Relaxed structures from a DFT study of N(CH3)2 adsorbed on Rh(111) precovered with 6.0 N per nm²

They can include metastable forms and reference structures, such as a clean host or a free molecule. Learned potentials proposed many of the starting structures, and made any amorphous part.

A slab (C2H6N7Rh64), relaxed in rev-vdW-DF2 with the first 32 atoms held:
79
Lattice="10.7803 0 0 -5.3901 9.336 0 0 0 22.5" pbc="T T F"
Rh 0 1.556 6
Rh 2.695 1.556 6
Rh 5.39 1.556 6
Rh 8.085 1.556 6
Rh -1.347 3.89 6
Rh 1.347 3.89 6
Rh 4.043 3.89 6
Rh 6.738 3.89 6
Rh -2.695 6.224 6
Rh 0 6.224 6
Rh 2.695 6.224 6
Rh 5.39 6.224 6
Rh -4.043 8.558 6
Rh -1.348 8.558 6
Rh 1.348 8.558 6
Rh 4.043 8.558 6
Rh 1.347 0.778 8.2
Rh 4.043 0.778 8.2
Rh 6.738 0.778 8.2
Rh 9.433 0.778 8.2
Rh 0 3.112 8.2
Rh 2.695 3.112 8.2
Rh 5.39 3.112 8.2
Rh 8.085 3.112 8.2
Rh -1.347 5.446 8.2
Rh 1.347 5.446 8.2
Rh 4.043 5.446 8.2
Rh 6.738 5.446 8.2
Rh -2.695 7.78 8.2
Rh 0 7.78 8.2
Rh 2.695 7.78 8.2
Rh 5.39 7.78 8.2
Rh 9.435 2.326 10.327
Rh 5.38 4.659 10.329
Rh 1.349 7.015 10.325
Rh 1.33 2.32 10.35
Rh 4.045 2.328 10.367
Rh 6.739 2.332 10.367
Rh -2.695 4.671 10.36
Rh 0.013 4.661 10.36
Rh 2.695 4.673 10.374
Rh -4.039 6.999 10.377
Rh -1.325 7.014 10.361
Rh 4.045 6.999 10.364
Rh -5.378 9.325 10.374
Rh -2.695 9.328 10.386
Rh -0.015 9.325 10.374
Rh 2.701 9.334 10.419
Rh -2.636 6.219 12.491
Rh 2.675 1.628 12.587
Rh 5.421 1.584 12.6
Rh 8.056 1.6 12.6
Rh 1.36 3.871 12.62
Rh 6.749 3.9 12.596
Rh -1.34 3.957 12.591
Rh -0.002 6.177 12.597
Rh 5.404 6.234 12.589
Rh 2.716 6.261 12.602
Rh 4.076 8.517 12.614
Rh -0.038 1.544 12.719
Rh 1.343 8.57 12.723
Rh 4.036 3.898 12.813
Rh -3.981 8.543 12.753
Rh -1.4 8.58 12.787
N 9.314 2.452 13.711
N 5.505 4.749 13.736
N 1.351 6.862 13.722
N 5.396 0.164 13.787
N 2.601 3.099 13.818
N 5.314 9.26 13.794
N -2.702 8.357 14.414
H -2.679 6.179 14.508
H 2.66 1.086 14.955
C -2.69 7.09 15.155
C 2.657 0.096 15.42
H -3.594 7.015 15.785
H -1.786 7.035 15.785
H -3.649 9.33 16.028
H 3.543 0.007 16.071

A slab (C2H6N7Rh64), relaxed in rev-vdW-DF2 with the first 32 atoms held:
79
Lattice="10.7803 0 0 -5.3901 9.336 0 0 0 22.5" pbc="T T F"
Rh 0 1.556 6
Rh 2.695 1.556 6
Rh 5.39 1.556 6
Rh 8.085 1.556 6
Rh -1.347 3.89 6
Rh 1.347 3.89 6
Rh 4.043 3.89 6
Rh 6.738 3.89 6
Rh -2.695 6.224 6
Rh 0 6.224 6
Rh 2.695 6.224 6
Rh 5.39 6.224 6
Rh -4.043 8.558 6
Rh -1.348 8.558 6
Rh 1.348 8.558 6
Rh 4.043 8.558 6
Rh 1.347 0.778 8.2
Rh 4.043 0.778 8.2
Rh 6.738 0.778 8.2
Rh 9.433 0.778 8.2
Rh 0 3.112 8.2
Rh 2.695 3.112 8.2
Rh 5.39 3.112 8.2
Rh 8.085 3.112 8.2
Rh -1.347 5.446 8.2
Rh 1.347 5.446 8.2
Rh 4.043 5.446 8.2
Rh 6.738 5.446 8.2
Rh -2.695 7.78 8.2
Rh 0 7.78 8.2
Rh 2.695 7.78 8.2
Rh 5.39 7.78 8.2
Rh 6.731 2.352 10.325
Rh -1.351 7.006 10.31
Rh 1.341 7.003 10.335
Rh 5.38 9.334 10.321
Rh 5.398 0.002 10.367
Rh 8.087 0.008 10.372
Rh 1.36 2.325 10.367
Rh 4.056 2.339 10.37
Rh 9.423 2.343 10.365
Rh 2.692 4.646 10.412
Rh -2.679 4.651 10.448
Rh 0.005 4.66 10.39
Rh 5.39 4.664 10.351
Rh -4.038 7.003 10.368
Rh 4.041 6.989 10.374
Rh -2.697 9.333 10.359
Rh -0.014 1.563 12.538
Rh -0.023 6.261 12.532
Rh 5.42 1.524 12.614
Rh 2.734 1.593 12.634
Rh 8.117 1.595 12.569
Rh -2.726 6.248 12.582
Rh 2.633 6.289 12.63
Rh 5.411 6.271 12.582
Rh -4.009 8.588 12.574
Rh 1.372 8.568 12.636
Rh -1.346 8.672 12.597
Rh -1.271 3.909 12.7
Rh 6.738 3.915 12.737
Rh 1.279 3.916 12.846
Rh 3.966 3.953 12.799
Rh 4.022 8.546 12.799
N -1.384 7.074 13.609
N 0.105 0.056 13.686
N 6.785 2.216 13.718
N 5.368 4.843 13.759
N 2.586 7.747 13.838
N 2.682 3.006 13.872
N -0.129 3.948 14.461
H -0.755 1.934 14.838
H 0.476 5.984 14.824
C -0.312 2.789 15.357
C 0.093 5.104 15.354
H 0.661 2.491 15.785
H -0.851 5.377 15.857
H 0.841 4.815 16.112
H -0.992 3.081 16.176

A slab (C2H6N7Rh64), relaxed in rev-vdW-DF2 with the first 32 atoms held:
79
Lattice="10.7803 0 0 -5.3901 9.336 0 0 0 22.5" pbc="T T F"
Rh 0 1.556 6
Rh 2.695 1.556 6
Rh 5.39 1.556 6
Rh 8.085 1.556 6
Rh -1.347 3.89 6
Rh 1.347 3.89 6
Rh 4.043 3.89 6
Rh 6.738 3.89 6
Rh -2.695 6.224 6
Rh 0 6.224 6
Rh 2.695 6.224 6
Rh 5.39 6.224 6
Rh -4.043 8.558 6
Rh -1.348 8.558 6
Rh 1.348 8.558 6
Rh 4.043 8.558 6
Rh 1.347 0.778 8.2
Rh 4.043 0.778 8.2
Rh 6.738 0.778 8.2
Rh 9.433 0.778 8.2
Rh 0 3.112 8.2
Rh 2.695 3.112 8.2
Rh 5.39 3.112 8.2
Rh 8.085 3.112 8.2
Rh -1.347 5.446 8.2
Rh 1.347 5.446 8.2
Rh 4.043 5.446 8.2
Rh 6.738 5.446 8.2
Rh -2.695 7.78 8.2
Rh 0 7.78 8.2
Rh 2.695 7.78 8.2
Rh 5.39 7.78 8.2
Rh 1.34 2.332 10.334
Rh 9.433 2.33 10.313
Rh 5.389 4.66 10.348
Rh 1.347 7.013 10.324
Rh 4.048 2.322 10.368
Rh 6.747 2.328 10.369
Rh -2.697 4.674 10.355
Rh 0.009 4.661 10.362
Rh 2.703 4.673 10.369
Rh -1.328 7.013 10.364
Rh 4.035 7.001 10.36
Rh 6.733 6.997 10.381
Rh -5.383 9.326 10.399
Rh -2.695 9.32 10.392
Rh -0.015 9.324 10.373
Rh 2.689 9.331 10.395
Rh -2.614 6.209 12.498
Rh 0.001 1.573 12.601
Rh 2.656 1.621 12.585
Rh 5.429 1.588 12.587
Rh 8.097 1.552 12.593
Rh -1.337 3.945 12.6
Rh 1.375 3.886 12.614
Rh 6.77 3.895 12.581
Rh -0.006 6.176 12.603
Rh 2.701 6.231 12.584
Rh 4.087 8.56 12.622
Rh 1.359 8.562 12.713
Rh 4.046 3.89 12.801
Rh 5.424 6.253 12.76
Rh -3.992 8.608 12.829
Rh -1.408 8.587 12.784
N -1.335 2.361 13.665
N 1.363 6.855 13.709
N 5.41 0.158 13.762
N 2.594 3.102 13.814
N 5.529 4.623 13.771
N 5.291 7.843 13.85
N -2.67 8.418 14.444
H -2.696 6.244 14.529
H 2.777 1.146 14.994
C -2.693 7.151 15.181
C 2.75 0.155 15.454
H -3.608 7.094 15.796
H -1.797 7.075 15.82
H 3.648 0.031 16.083
H 1.849 0.077 16.086

A slab (C2H6N7Rh64), relaxed in rev-vdW-DF2 with the first 32 atoms held:
79
Lattice="10.7803 0 0 -5.3901 9.336 0 0 0 22.5" pbc="T T F"
Rh 0 1.556 6
Rh 2.695 1.556 6
Rh 5.39 1.556 6
Rh 8.085 1.556 6
Rh -1.347 3.89 6
Rh 1.347 3.89 6
Rh 4.043 3.89 6
Rh 6.738 3.89 6
Rh -2.695 6.224 6
Rh 0 6.224 6
Rh 2.695 6.224 6
Rh 5.39 6.224 6
Rh -4.043 8.558 6
Rh -1.348 8.558 6
Rh 1.348 8.558 6
Rh 4.043 8.558 6
Rh 1.347 0.778 8.2
Rh 4.043 0.778 8.2
Rh 6.738 0.778 8.2
Rh 9.433 0.778 8.2
Rh 0 3.112 8.2
Rh 2.695 3.112 8.2
Rh 5.39 3.112 8.2
Rh 8.085 3.112 8.2
Rh -1.347 5.446 8.2
Rh 1.347 5.446 8.2
Rh 4.043 5.446 8.2
Rh 6.738 5.446 8.2
Rh -2.695 7.78 8.2
Rh 0 7.78 8.2
Rh 2.695 7.78 8.2
Rh 5.39 7.78 8.2
Rh 0 4.666 10.339
Rh -1.345 7 10.325
Rh 0 9.329 10.342
Rh 5.382 9.332 10.331
Rh 8.094 0.022 10.4
Rh 1.351 2.328 10.366
Rh 4.048 2.344 10.351
Rh 9.436 2.324 10.367
Rh 6.743 2.355 10.353
Rh -2.693 4.682 10.4
Rh 2.695 4.67 10.381
Rh 5.397 4.672 10.371
Rh -4.04 7.01 10.366
Rh 1.339 6.992 10.357
Rh 4.046 7 10.382
Rh -2.705 9.33 10.363
Rh 5.421 1.491 12.487
Rh -0.026 1.568 12.582
Rh 2.732 1.57 12.618
Rh -1.323 3.869 12.554
Rh 5.435 6.238 12.605
Rh -2.715 6.286 12.603
Rh 2.68 6.314 12.638
Rh -4.04 8.589 12.604
Rh 1.377 8.586 12.619
Rh -1.344 8.663 12.586
Rh 8.02 1.662 12.659
Rh 1.405 3.887 12.741
Rh -0.028 6.252 12.683
Rh 4.061 3.92 12.785
Rh 6.776 3.878 12.796
Rh 4.02 8.57 12.816
N 0.084 0.096 13.733
N -0.047 4.631 13.721
N -1.467 7.152 13.695
N 2.741 2.997 13.83
N 5.408 4.833 13.816
N 2.583 7.776 13.845
N 7.343 2.575 14.395
H 5.421 1.539 14.489
H -1.6 3.513 14.958
C 6.226 1.975 15.135
C 8.298 3.053 15.411
H 6.593 1.149 15.767
H 5.732 2.742 15.756
H 8.621 2.199 16.032
H 7.801 3.798 16.057

A slab (C2H6N7Rh64), relaxed in rev-vdW-DF2 with the first 32 atoms held:
79
Lattice="10.7803 0 0 -5.3901 9.336 0 0 0 22.5" pbc="T T F"
Rh 0 1.556 6
Rh 2.695 1.556 6
Rh 5.39 1.556 6
Rh 8.085 1.556 6
Rh -1.347 3.89 6
Rh 1.347 3.89 6
Rh 4.043 3.89 6
Rh 6.738 3.89 6
Rh -2.695 6.224 6
Rh 0 6.224 6
Rh 2.695 6.224 6
Rh 5.39 6.224 6
Rh -4.043 8.558 6
Rh -1.348 8.558 6
Rh 1.348 8.558 6
Rh 4.043 8.558 6
Rh 1.347 0.778 8.2
Rh 4.043 0.778 8.2
Rh 6.738 0.778 8.2
Rh 9.433 0.778 8.2
Rh 0 3.112 8.2
Rh 2.695 3.112 8.2
Rh 5.39 3.112 8.2
Rh 8.085 3.112 8.2
Rh -1.347 5.446 8.2
Rh 1.347 5.446 8.2
Rh 4.043 5.446 8.2
Rh 6.738 5.446 8.2
Rh -2.695 7.78 8.2
Rh 0 7.78 8.2
Rh 2.695 7.78 8.2
Rh 5.39 7.78 8.2
Rh 0.017 0.006 10.348
Rh 2.694 0.013 10.314
Rh 6.74 2.334 10.344
Rh 5.387 4.67 10.335
Rh 1.336 6.998 10.327
Rh 5.39 -0.001 10.365
Rh -1.347 2.333 10.355
Rh 4.055 2.342 10.386
Rh 1.363 2.353 10.394
Rh 0.028 4.659 10.412
Rh 2.692 4.68 10.376
Rh 8.073 4.655 10.356
Rh -4.034 6.999 10.366
Rh -1.351 7.004 10.376
Rh 4.037 7 10.368
Rh 2.703 9.329 10.379
Rh 5.404 1.528 12.602
Rh -0.026 1.597 12.618
Rh 2.685 1.601 12.618
Rh -1.345 3.94 12.617
Rh 3.969 3.916 12.598
Rh -2.687 6.203 12.623
Rh 2.696 6.252 12.572
Rh 5.386 6.315 12.594
Rh -4.033 8.525 12.599
Rh -1.346 8.607 12.591
Rh 1.319 8.564 12.587
Rh 4.092 8.57 12.646
Rh 6.706 3.88 12.692
Rh 8.117 1.538 12.764
Rh 1.349 3.811 12.819
Rh -0.031 6.228 12.809
N 2.691 0.011 13.672
N 5.262 4.779 13.66
N 1.437 7.076 13.718
N 9.554 0.731 13.803
N 6.657 2.258 13.769
N -1.466 5.407 13.824
N 1.296 3.922 14.746
H -0.486 2.804 15.003
H 3.175 4.875 14.973
C 0.21 3.429 15.57
C 2.295 4.592 15.556
H -0.356 4.285 15.988
H 1.858 5.511 15.995
H 0.619 2.838 16.41
H 2.61 3.929 16.384

A slab (N6Rh64), relaxed in rev-vdW-DF2 with the first 32 atoms held:
70
Lattice="10.7803 0 0 -5.3901 9.336 0 0 0 22.5" pbc="T T F"
Rh 0 1.556 6
Rh 2.695 1.556 6
Rh 5.39 1.556 6
Rh 8.085 1.556 6
Rh -1.347 3.89 6
Rh 1.347 3.89 6
Rh 4.043 3.89 6
Rh 6.738 3.89 6
Rh -2.695 6.224 6
Rh 0 6.224 6
Rh 2.695 6.224 6
Rh 5.39 6.224 6
Rh -4.043 8.558 6
Rh -1.348 8.558 6
Rh 1.348 8.558 6
Rh 4.043 8.558 6
Rh 1.347 0.778 8.2
Rh 4.043 0.778 8.2
Rh 6.738 0.778 8.2
Rh 9.433 0.778 8.2
Rh 0 3.112 8.2
Rh 2.695 3.112 8.2
Rh 5.39 3.112 8.2
Rh 8.085 3.112 8.2
Rh -1.347 5.446 8.2
Rh 1.347 5.446 8.2
Rh 4.043 5.446 8.2
Rh 6.738 5.446 8.2
Rh -2.695 7.78 8.2
Rh 0 7.78 8.2
Rh 2.695 7.78 8.2
Rh 5.39 7.78 8.2
Rh 6.729 2.348 10.328
Rh 5.387 4.668 10.349
Rh -1.349 7.011 10.323
Rh 1.339 7.002 10.346
Rh 5.387 9.329 10.334
Rh 2.695 0.002 10.379
Rh 8.087 0.005 10.374
Rh 1.355 2.321 10.356
Rh 4.056 2.342 10.377
Rh 9.426 2.331 10.351
Rh -0.005 4.669 10.361
Rh 2.7 4.663 10.367
Rh 8.082 4.668 10.406
Rh -4.034 7.011 10.378
Rh 4.043 6.995 10.38
Rh 0.007 9.332 10.374
Rh -1.286 3.865 12.526
Rh 5.416 1.501 12.612
Rh -0.014 1.603 12.595
Rh 2.75 1.585 12.645
Rh 8.128 1.589 12.577
Rh -2.698 6.241 12.592
Rh 0.01 6.183 12.598
Rh 2.648 6.275 12.634
Rh 5.43 6.266 12.593
Rh -4.021 8.6 12.601
Rh -1.33 8.623 12.62
Rh 1.382 8.551 12.64
Rh 1.335 3.91 12.651
Rh 6.75 3.898 12.729
Rh 4.012 3.946 12.809
Rh 4.041 8.553 12.816
N -1.329 7.01 13.644
N 0.102 0.105 13.721
N 6.779 2.193 13.707
N 2.597 3.081 13.8
N 5.405 4.839 13.769
N 2.606 7.739 13.832
